Relaxed structures from a DFT study of randomly placed interstitial C atoms in Ir (Fm-3m); 2.9 per 100 lattice sites

They can include metastable forms, forms that only their symmetry keeps from distorting, and reference structures, such as a clean host or a free molecule. Many lattices were held, and may come from another functional. Learned potentials proposed many of the starting structures, and made any amorphous part.

A periodic cell (6 C and 208 Ir atoms), relaxed in PBEsol with the lattice free:
214
Lattice="3.856 -9.6337 9.6327 3.8551 -7.7165 -11.568 13.4974 5.7843 0.0036" pbc="T T T"
Ir 17.333 -1.957 -11.544
Ir 5.784 -7.717 -9.64
Ir 11.57 -5.9 -9.647
Ir 7.717 -5.794 -9.63
Ir 9.535 -3.856 -9.63
C 11.566 -3.861 -9.64
Ir 13.6 -3.863 -9.646
Ir 17.346 -3.869 -9.638
Ir 15.426 -1.928 -9.638
Ir 5.775 -9.618 -7.748
Ir 9.666 -9.618 -7.734
Ir 3.861 -7.698 -7.719
Ir 7.718 -7.707 -7.726
Ir 11.574 -7.717 -7.705
Ir 5.782 -5.775 -7.711
Ir 9.62 -5.807 -7.69
Ir 13.511 -5.814 -7.694
Ir 17.345 -5.805 -7.735
Ir 7.709 -3.855 -7.695
Ir 15.417 -3.864 -7.719
Ir 13.512 -1.922 -7.696
Ir 15.435 0 -7.716
Ir 11.562 -3.866 -7.605
Ir 17.353 -3.859 -5.909
Ir 13.488 0.001 -5.882
Ir 5.686 -11.602 -5.812
C 7.721 -11.558 -5.782
Ir 9.761 -11.551 -5.799
Ir 11.584 -9.622 -5.788
Ir 7.73 -9.52 -5.791
Ir 5.807 -7.681 -5.814
Ir 9.661 -7.704 -5.777
Ir 13.494 -7.721 -5.784
Ir 17.331 -7.741 -5.799
Ir 3.87 -5.776 -5.798
Ir 7.715 -5.776 -5.78
Ir 11.566 -5.799 -5.776
Ir 15.405 -5.814 -5.809
Ir 5.795 -3.852 -5.787
Ir 9.624 -3.863 -5.774
Ir 13.496 -3.869 -5.787
Ir 7.709 -1.931 -5.777
Ir 11.535 -1.943 -5.793
Ir 15.43 -1.931 -5.818
Ir 11.586 -11.553 -3.856
Ir 15.419 -11.558 -3.87
Ir 13.498 -9.634 -3.864
Ir 17.337 -9.648 -3.866
Ir 7.731 -7.681 -3.852
Ir 11.575 -7.705 -3.852
Ir 15.404 -7.728 -3.858
Ir 3.876 -7.611 -3.86
Ir 17.333 -5.909 -3.856
Ir 5.802 -5.769 -3.857
Ir 13.488 -5.803 -3.853
Ir 7.715 -3.853 -3.856
Ir 11.551 -3.865 -3.851
Ir 15.327 -3.877 -3.851
C 17.362 -3.872 -3.871
Ir 3.873 -3.847 -3.851
Ir 5.801 -1.932 -3.856
Ir 7.719 -0.002 -3.86
Ir 15.525 0.019 -3.853
Ir 9.666 -13.401 -3.833
Ir 5.886 -9.608 -3.837
Ir 9.671 -9.609 -3.834
Ir 19.253 -7.741 -3.829
Ir 9.646 -5.781 -3.848
Ir 13.476 -2.03 -3.849
Ir 9.63 -1.94 -3.847
Ir 11.453 -0.003 -3.847
C 13.486 0.003 -3.845
Ir 13.493 2.031 -3.843
Ir 7.717 -11.565 -3.742
Ir 15.423 -13.498 -2.043
Ir 17.363 -11.55 -1.956
Ir 13.479 -11.538 -1.955
Ir 7.689 -13.493 -1.902
Ir 11.59 -13.467 -1.919
Ir 5.786 -11.599 -1.906
Ir 9.659 -11.552 -1.913
Ir 19.272 -9.652 -1.914
Ir 7.74 -9.614 -1.915
Ir 11.572 -9.627 -1.921
Ir 15.419 -9.639 -1.942
Ir 5.819 -7.666 -1.909
Ir 9.654 -7.696 -1.924
Ir 13.487 -7.716 -1.929
Ir 17.337 -7.728 -1.921
Ir 3.866 -5.767 -1.919
Ir 7.726 -5.764 -1.935
Ir 11.566 -5.788 -1.922
Ir 15.392 -5.818 -1.911
Ir 9.64 -3.862 -1.927
Ir 13.483 -3.869 -1.907
Ir 1.951 -3.831 -1.898
Ir 5.792 -3.846 -1.928
Ir 11.539 -1.952 -1.9
Ir 3.879 -1.932 -1.925
Ir 7.715 -1.932 -1.93
Ir 15.415 -1.928 -1.886
Ir 5.796 -0.015 -1.937
Ir 9.629 -0.01 -1.921
Ir 11.546 1.948 -1.907
Ir 13.484 3.852 -1.905
Ir 9.638 -15.421 -1.818
Ir 17.341 -3.857 -1.83
Ir 13.49 0.004 -1.809
Ir 5.796 -9.632 -0.102
Ir 7.701 -15.426 0.002
Ir 9.645 -13.485 0.009
Ir 7.746 -11.578 -0.015
Ir 11.565 -11.548 0.006
Ir 15.418 -11.457 -0.002
Ir 9.657 -9.625 -0.01
Ir 13.486 -9.63 -0.001
Ir 17.356 -9.641 -0.01
Ir 3.838 -7.673 -0.018
Ir 7.747 -7.672 -0.017
Ir 11.575 -7.705 0.001
Ir 15.412 -7.719 0
Ir 19.273 -7.726 -0.002
Ir 5.793 -5.761 -0.017
Ir 9.647 -5.77 0
Ir 13.485 -5.789 0.004
Ir 17.323 -5.821 -0.019
Ir 11.565 -3.865 0.003
Ir 15.403 -3.866 0.001
Ir 3.862 -3.85 -0.002
Ir 7.716 -3.845 -0.005
Ir 1.926 -1.929 0.019
Ir 5.795 -1.929 -0.011
Ir 9.64 -1.937 0.001
Ir 13.482 -1.943 0.01
Ir 3.877 -0.025 0.018
Ir 7.719 -0.013 -0.014
Ir 11.557 -0.008 0.009
Ir 15.425 0.004 0.013
Ir 5.771 1.904 -0.013
Ir 9.654 1.9 -0.024
Ir 13.498 1.931 0.012
Ir 11.568 3.852 -0.003
Ir 7.724 -13.491 1.924
Ir 5.786 -11.668 1.912
Ir 9.648 -11.567 1.927
Ir 13.467 -11.542 1.946
C 5.788 -9.631 1.922
Ir 7.83 -9.628 1.923
Ir 11.567 -9.629 1.93
Ir 15.409 -9.63 1.93
Ir 9.654 -7.69 1.925
Ir 13.486 -7.708 1.924
Ir 17.337 -7.704 1.919
Ir 5.793 -7.594 1.914
Ir 3.841 -5.782 1.914
Ir 7.735 -5.759 1.918
Ir 11.569 -5.78 1.925
Ir 15.405 -5.793 1.926
Ir 1.921 -3.86 1.917
Ir 13.489 -3.858 1.927
Ir 17.239 -3.859 1.927
Ir 5.796 -3.843 1.915
Ir 9.644 -3.847 1.926
Ir 3.861 -1.918 1.922
Ir 7.719 -1.924 1.918
Ir 11.565 -1.933 1.927
Ir 15.411 -1.929 1.927
Ir 5.782 -0.002 1.925
Ir 9.652 -0.01 1.925
Ir 13.487 -0.005 1.924
Ir 11.566 1.917 1.927
Ir 3.857 -3.846 3.744
Ir 5.804 -13.472 3.839
Ir 13.483 -9.632 3.848
Ir 15.391 -7.689 3.832
Ir 5.813 -5.778 3.83
Ir 9.658 -5.77 3.844
Ir 11.563 -3.853 3.849
Ir 7.728 -3.835 3.836
Ir 9.647 -1.925 3.849
Ir 11.565 -0.01 3.844
Ir 15.386 -0.03 3.823
Ir 7.748 -11.584 3.867
Ir 5.789 -9.647 3.948
Ir 9.661 -9.629 3.858
Ir 3.821 -7.698 3.852
Ir 7.756 -7.683 3.863
Ir 11.573 -7.702 3.854
Ir 13.481 -5.779 3.855
Ir 17.325 -5.803 3.858
Ir 15.402 -3.862 3.855
Ir 13.477 -1.937 3.855
Ir 5.795 -7.704 5.676
Ir 5.8 -11.577 5.775
Ir 7.75 -9.657 5.76
Ir 9.659 -7.704 5.767
Ir 13.487 -7.7 5.778
Ir 3.824 -5.875 5.761
Ir 7.753 -5.755 5.754
Ir 11.567 -5.776 5.771
Ir 15.399 -5.781 5.784
Ir 13.484 -3.857 5.771
Ir 17.317 -3.881 5.765
Ir 9.645 -3.841 5.773
Ir 11.559 -1.93 5.774
Ir 15.393 -1.946 5.774
Ir 5.789 -9.747 7.711
Ir 3.737 -7.726 7.719
C 5.782 -7.715 7.714
Ir 7.824 -7.708 7.695
Ir 11.568 -7.718 7.695
Ir 9.642 -5.767 7.694
Ir 13.494 -5.775 7.696
Ir 15.411 -3.869 7.705

A periodic cell (6 C and 208 Ir atoms), relaxed in PBEsol with the lattice free:
214
Lattice="3.8523 -7.712 -11.5662 -11.57 3.8552 -7.7148 7.7103 11.5663 -3.8524" pbc="T T T"
Ir -1.925 3.734 -21.195
C -1.923 5.764 -21.191
Ir 0.114 5.778 -21.203
Ir -5.763 -1.927 -19.269
Ir -3.854 -0.007 -19.272
Ir -1.929 1.913 -19.265
Ir 0.012 3.833 -19.254
Ir 1.925 5.778 -19.269
Ir -3.88 3.824 -19.249
Ir -1.93 5.782 -19.16
Ir 0.025 7.734 -19.249
Ir -3.851 -1.933 -17.352
Ir -5.773 0 -17.35
Ir -1.934 -0.003 -17.358
Ir -0.01 1.922 -17.354
Ir 3.828 1.935 -17.359
Ir 1.91 3.85 -17.357
Ir 5.745 3.847 -17.366
Ir 3.823 5.78 -17.361
Ir 1.911 7.707 -17.353
Ir -0.009 9.649 -17.351
Ir -5.767 -3.85 -17.348
Ir -7.678 -1.917 -17.347
Ir -3.855 1.92 -17.349
Ir -1.938 3.846 -17.345
Ir -3.868 5.778 -17.336
Ir -0.006 5.782 -17.339
Ir -1.93 7.725 -17.333
Ir -0.035 -3.831 -15.451
Ir 5.749 5.785 -15.524
Ir 3.813 7.724 -15.454
Ir -3.868 -3.856 -15.43
Ir -5.784 -1.924 -15.428
Ir -1.94 -1.934 -15.436
Ir 1.91 -1.921 -15.44
Ir -7.702 0.01 -15.425
Ir -3.865 -0.003 -15.437
Ir -0.016 -0.006 -15.437
Ir 3.837 -0.003 -15.427
Ir -5.789 1.929 -15.429
Ir -1.946 1.927 -15.437
Ir 1.912 1.921 -15.433
Ir 5.738 1.938 -15.415
Ir 3.808 3.833 -15.449
Ir 7.683 3.846 -15.431
Ir -3.868 3.851 -15.427
Ir -0.018 3.858 -15.429
Ir -5.779 5.774 -15.422
Ir -1.94 5.786 -15.421
Ir 1.897 5.778 -15.437
Ir -3.856 7.703 -15.416
Ir -0.019 7.709 -15.417
Ir -1.929 9.636 -15.416
Ir 1.886 9.621 -15.446
Ir -0.014 1.924 -13.603
Ir -0.112 -5.776 -13.523
C 1.931 -5.764 -13.508
Ir -1.95 -3.847 -13.513
Ir 1.923 -3.735 -13.5
Ir -3.873 -1.946 -13.514
Ir -0.02 -1.922 -13.52
Ir 3.859 -1.923 -13.493
Ir -9.631 0.005 -13.489
Ir -5.806 0.001 -13.512
Ir -1.952 -0.026 -13.531
Ir 1.939 -0.021 -13.519
Ir 5.758 -0.021 -13.483
Ir -7.715 1.932 -13.501
Ir -3.875 1.936 -13.523
Ir 3.83 1.911 -13.5
Ir 7.603 1.911 -13.477
Ir 5.752 3.751 -13.48
Ir -5.792 3.86 -13.501
Ir -1.962 3.881 -13.526
Ir 1.926 3.859 -13.515
Ir 9.663 3.95 -13.469
Ir -3.867 5.783 -13.493
Ir -0.015 5.786 -13.506
Ir 3.737 5.78 -13.496
C 5.765 5.784 -13.483
Ir 7.803 5.802 -13.47
Ir -5.777 7.694 -13.491
Ir -1.936 7.712 -13.498
Ir 1.901 7.712 -13.496
Ir 5.789 7.811 -13.487
Ir 3.835 9.54 -13.495
Ir -3.847 9.616 -13.497
Ir -0.013 9.627 -13.494
Ir -1.925 11.567 -13.499
Ir -3.879 -0.006 -11.696
Ir 0.001 -3.815 -11.572
Ir -1.931 -1.947 -11.605
Ir 1.948 -1.921 -11.554
Ir 5.785 -1.93 -11.558
Ir 0.005 -0.11 -11.573
Ir -7.724 0.005 -11.58
Ir 3.862 -0.017 -11.559
Ir -9.635 1.932 -11.571
C -0.004 1.927 -11.555
Ir 2.031 1.916 -11.555
Ir -5.815 1.952 -11.596
Ir -2.034 1.953 -11.596
Ir -7.711 3.86 -11.567
Ir -3.87 3.878 -11.581
Ir -0.01 3.966 -11.563
Ir -5.785 5.781 -11.564
Ir -1.943 5.795 -11.57
Ir 1.921 5.781 -11.556
Ir -3.852 7.702 -11.572
Ir -0.01 7.71 -11.569
Ir -5.762 9.598 -11.554
Ir -1.925 9.627 -11.571
Ir -3.822 11.532 -11.581
Ir -0.008 11.563 -11.563
Ir -1.914 13.491 -11.577
Ir 1.951 -5.758 -11.471
Ir 3.888 -3.827 -11.547
Ir 5.777 1.914 -11.537
Ir 3.835 3.84 -11.537
Ir 7.714 3.851 -11.511
Ir 9.651 5.797 -11.538
Ir 3.83 7.721 -11.537
Ir 7.741 7.739 -11.532
Ir 1.893 9.617 -11.549
Ir 5.789 5.777 -11.447
C -3.861 0.015 -9.655
Ir 1.945 -3.83 -9.627
Ir 0.024 -1.932 -9.62
Ir 3.868 -1.927 -9.631
Ir -5.897 0.001 -9.648
Ir -1.832 -0.016 -9.611
Ir 1.957 -0.019 -9.606
Ir 5.786 -0.005 -9.631
Ir -7.717 1.94 -9.644
Ir 3.868 1.918 -9.617
Ir -3.87 2.053 -9.635
Ir -9.62 3.847 -9.643
Ir 5.786 3.837 -9.62
Ir -5.801 3.869 -9.641
Ir -1.945 3.893 -9.613
Ir 1.948 3.866 -9.61
Ir -7.702 5.785 -9.638
Ir -3.862 5.797 -9.641
Ir -0.01 5.793 -9.634
Ir 3.851 5.769 -9.634
Ir 7.731 5.787 -9.619
Ir -5.783 7.7 -9.633
Ir -1.935 7.714 -9.641
Ir 1.912 7.704 -9.639
Ir 5.802 7.716 -9.628
Ir -7.72 9.609 -9.626
Ir -3.844 9.626 -9.639
Ir -0.013 9.637 -9.646
Ir 3.853 9.634 -9.645
Ir -1.923 11.552 -9.646
Ir 1.904 11.569 -9.648
Ir -0.008 13.488 -9.637
Ir 0.013 1.941 -9.513
Ir 3.853 7.706 -7.818
Ir 3.823 11.555 -7.754
Ir -1.898 -1.943 -7.677
Ir 1.946 -1.925 -7.699
Ir 0.02 -0.003 -7.685
Ir 3.865 -0.001 -7.702
Ir 1.946 1.928 -7.689
Ir -5.811 1.951 -7.698
Ir -1.917 1.961 -7.682
Ir 3.864 3.838 -7.702
Ir -11.506 3.859 -7.714
Ir -7.705 3.858 -7.71
Ir -3.87 3.872 -7.704
Ir -0.002 3.875 -7.698
Ir -5.784 5.786 -7.712
Ir -1.938 5.795 -7.711
Ir 1.904 5.763 -7.723
Ir 5.808 5.752 -7.724
Ir -3.858 7.712 -7.714
Ir -0.014 7.715 -7.727
Ir 7.732 7.705 -7.719
Ir -1.935 9.636 -7.722
Ir 5.813 9.648 -7.743
Ir 1.892 9.656 -7.742
Ir -0.014 11.562 -7.719
Ir 1.901 13.497 -7.729
Ir -3.864 0.003 -7.612
Ir 0.02 -1.922 -5.777
Ir -1.92 -0.004 -5.789
Ir 1.944 0.003 -5.777
Ir -3.876 1.941 -5.791
Ir 0.015 1.933 -5.776
Ir 3.86 1.92 -5.771
Ir 1.921 3.848 -5.774
Ir -5.792 3.859 -5.788
Ir -1.94 3.88 -5.785
Ir 3.855 5.661 -5.779
Ir -3.867 5.795 -5.795
Ir -0.02 5.782 -5.785
Ir -1.94 7.714 -5.795
Ir 1.813 7.709 -5.789
C 3.861 7.7 -5.785
Ir 5.904 7.69 -5.793
Ir 7.742 9.642 -5.791
Ir 3.835 9.738 -5.804
Ir 5.799 11.48 -5.805
Ir -1.933 1.937 -3.968
Ir 0.031 -0.012 -3.88
Ir 1.937 1.926 -3.856
Ir 0.011 3.877 -3.875
Ir 5.814 9.638 -3.943
Ir 3.857 3.843 -3.838
Ir 1.897 5.755 -3.831
Ir 3.827 7.672 -3.756
Ir 0.116 1.936 -1.924
Ir 1.941 3.859 -1.918

A periodic cell (6 C and 208 Ir atoms), relaxed in PBEsol with the lattice free:
214
Lattice="-0.0102 11.5678 -7.7123 -0.006 -7.7116 -11.5677 -15.4219 0.0057 -0.0118" pbc="T T T"
Ir -15.43 1.924 -17.376
Ir -11.575 1.924 -17.357
Ir -7.731 1.922 -17.352
Ir -3.878 1.912 -17.361
Ir -13.48 3.834 -17.393
Ir -9.649 3.848 -17.367
Ir -5.819 3.849 -17.37
Ir -1.978 3.829 -17.388
Ir -1.946 1.909 -15.452
Ir -15.415 3.747 -15.452
Ir -3.902 3.819 -15.481
C -15.388 5.779 -15.488
Ir -5.827 5.79 -15.47
Ir -2.05 5.784 -15.544
Ir -13.505 -1.916 -15.43
Ir -15.43 0.004 -15.441
Ir -11.577 0 -15.428
Ir -7.724 -0.014 -15.434
Ir -3.871 -0.014 -15.439
Ir -13.488 1.915 -15.434
Ir -9.652 1.92 -15.432
Ir -5.808 1.908 -15.439
Ir -11.561 3.831 -15.434
Ir -7.745 3.851 -15.449
Ir -13.359 5.767 -15.435
Ir -9.652 5.775 -15.448
Ir -5.817 3.835 -13.627
Ir -7.777 5.786 -13.552
Ir -3.971 5.786 -13.552
Ir -13.501 -3.854 -13.52
Ir -9.643 -3.857 -13.517
Ir -5.8 -3.851 -13.512
Ir -1.948 -3.845 -13.515
Ir -11.564 -1.929 -13.513
Ir -7.723 -1.939 -13.511
Ir -3.871 -1.931 -13.514
Ir -0.022 -1.924 -13.512
Ir -13.503 0.005 -13.509
Ir -9.651 -0.015 -13.509
Ir -5.795 -0.023 -13.529
Ir -1.937 -0.008 -13.511
Ir -15.412 1.917 -13.502
Ir -11.566 1.92 -13.505
Ir -7.748 1.894 -13.528
Ir -3.858 1.89 -13.534
Ir -1.937 3.737 -13.5
Ir -13.458 3.815 -13.471
Ir -9.655 3.847 -13.51
Ir -11.554 5.772 -13.485
Ir -13.434 7.711 -13.488
Ir -15.308 5.764 -13.413
C -1.958 5.78 -13.45
Ir -13.505 -1.929 -11.694
Ir -7.723 -7.704 -11.57
Ir -3.884 -7.703 -11.57
Ir -13.493 -5.789 -11.606
Ir -9.64 -5.787 -11.585
Ir -5.806 -5.774 -11.586
Ir -1.964 -5.775 -11.588
Ir -11.548 -3.884 -11.616
Ir -7.719 -3.857 -11.588
Ir -0.035 -3.864 -11.618
Ir -3.887 -3.847 -11.595
Ir -9.64 -1.936 -11.594
Ir -5.8 -1.93 -11.589
Ir -1.95 -1.923 -11.6
Ir -11.553 0.018 -11.597
Ir -7.736 -0.02 -11.586
Ir -3.856 -0.016 -11.586
Ir -0.027 0.016 -11.592
Ir -5.798 1.761 -11.582
Ir -13.491 1.918 -11.576
Ir -9.646 1.916 -11.574
Ir -1.931 1.912 -11.56
C -5.796 3.735 -11.581
Ir -7.831 3.845 -11.572
Ir -11.563 3.851 -11.561
Ir -9.656 5.786 -11.567
Ir -5.813 5.788 -11.56
Ir -11.554 7.706 -11.556
Ir -7.838 7.732 -11.568
C -5.808 7.845 -11.572
Ir -15.387 3.826 -11.541
Ir -3.769 3.821 -11.538
Ir -13.448 5.773 -11.536
Ir -15.383 7.626 -11.526
Ir -3.788 7.734 -11.527
Ir -1.917 5.771 -11.418
Ir -0.02 -5.791 -9.782
Ir -11.545 -5.797 -9.668
Ir -7.725 -5.782 -9.663
Ir -3.906 -5.776 -9.691
Ir -13.469 -3.957 -9.686
Ir -9.633 -3.864 -9.663
Ir -5.812 -3.845 -9.666
Ir -1.986 -3.829 -9.697
C -13.509 -1.928 -9.653
Ir -11.464 -1.929 -9.653
Ir -7.723 -1.926 -9.662
Ir -3.878 -1.913 -9.664
Ir -0.128 -1.915 -9.664
Ir -1.943 0.014 -9.652
Ir -9.643 0.006 -9.649
Ir -5.799 -0.014 -9.637
Ir -13.498 0.108 -9.643
Ir -11.562 1.936 -9.639
Ir -7.74 1.904 -9.627
Ir -3.846 1.896 -9.616
Ir -0.01 1.927 -9.626
Ir -1.917 3.834 -9.606
Ir -13.486 3.851 -9.626
Ir -9.655 3.858 -9.628
Ir -15.396 5.771 -9.609
Ir -11.564 5.78 -9.625
Ir -7.762 5.791 -9.591
Ir -3.83 5.778 -9.573
Ir -13.461 7.692 -9.604
Ir -9.653 7.718 -9.623
Ir -1.945 7.701 -9.582
Ir -11.565 9.646 -9.632
Ir -7.745 9.675 -9.616
Ir -3.857 9.676 -9.594
Ir -5.795 3.857 -9.532
Ir -5.801 7.725 -9.521
Ir -15.424 9.641 -9.532
Ir -3.906 -3.81 -7.77
Ir -11.522 -3.868 -7.703
Ir -7.735 -3.847 -7.738
Ir -0.02 -3.767 -7.722
Ir -9.635 -1.918 -7.717
Ir -5.808 -1.906 -7.73
Ir -1.965 -1.898 -7.733
Ir -11.54 0.034 -7.698
Ir -7.717 0.015 -7.722
Ir -3.877 0.016 -7.723
Ir -0.029 0.044 -7.694
Ir -13.496 1.949 -7.704
Ir -9.644 1.945 -7.713
Ir -5.794 1.933 -7.714
Ir -1.934 1.942 -7.705
Ir -15.42 3.863 -7.703
Ir -11.569 3.867 -7.707
Ir -7.728 3.861 -7.704
Ir -3.856 3.852 -7.695
Ir -13.495 5.784 -7.7
Ir -9.654 5.791 -7.692
Ir -5.792 5.785 -7.695
Ir -1.919 5.775 -7.684
Ir -15.42 7.701 -7.7
Ir -11.567 7.715 -7.703
Ir -7.732 7.718 -7.697
Ir -3.861 7.714 -7.687
Ir -13.486 9.635 -7.714
Ir -9.651 9.644 -7.712
Ir -1.942 9.636 -7.701
Ir -5.801 9.65 -7.706
Ir -13.469 -1.911 -7.616
Ir -5.814 -3.83 -5.906
Ir -0.005 -1.894 -5.871
Ir -9.636 -3.846 -5.796
Ir -1.967 -3.751 -5.801
Ir -11.538 -1.913 -5.792
Ir -7.74 -1.886 -5.814
Ir -3.87 -1.878 -5.82
Ir -9.638 0.026 -5.789
Ir -5.798 0.033 -5.809
Ir -1.963 0.047 -5.799
Ir -13.473 0.05 -5.803
Ir -7.723 1.947 -5.792
Ir -3.867 1.946 -5.784
Ir -15.425 1.954 -5.792
Ir -11.566 1.953 -5.785
Ir -13.497 3.875 -5.782
Ir -9.645 3.868 -5.784
Ir -5.792 3.86 -5.788
Ir -1.933 3.864 -5.777
Ir -15.423 5.791 -5.782
Ir -11.571 5.791 -5.778
Ir -7.721 5.787 -5.778
Ir -3.861 5.782 -5.78
Ir -13.495 7.71 -5.781
Ir -9.645 7.714 -5.781
Ir -5.796 7.706 -5.784
Ir -1.935 7.702 -5.778
Ir -13.372 -1.915 -3.856
Ir -9.64 -1.905 -3.858
Ir -5.797 -1.748 -3.854
Ir -11.558 0.023 -3.862
Ir -7.734 0.028 -3.865
Ir -3.86 0.044 -3.854
Ir -0.004 0.117 -3.852
Ir -9.641 1.942 -3.872
Ir -5.796 1.941 -3.865
Ir -1.943 1.949 -3.856
Ir -13.488 1.953 -3.865
Ir -15.424 3.871 -3.867
Ir -11.574 3.87 -3.865
Ir -7.715 3.864 -3.869
Ir -3.865 3.862 -3.863
Ir -9.644 5.784 -3.863
Ir -5.793 5.777 -3.87
Ir -1.931 5.784 -3.861
C -15.419 -1.911 -3.85
Ir -2.038 -1.896 -3.839
Ir -11.563 1.934 -1.952
Ir -13.468 0.025 -1.925
Ir -9.641 0.015 -1.938
Ir -5.797 0.027 -1.911
Ir -1.952 0.035 -1.907
Ir -7.718 1.94 -1.946
Ir -3.87 1.947 -1.937
Ir -0.006 1.935 -1.93
Ir -11.554 -0.002 -0.017
Ir 0 -0.008 -0.011
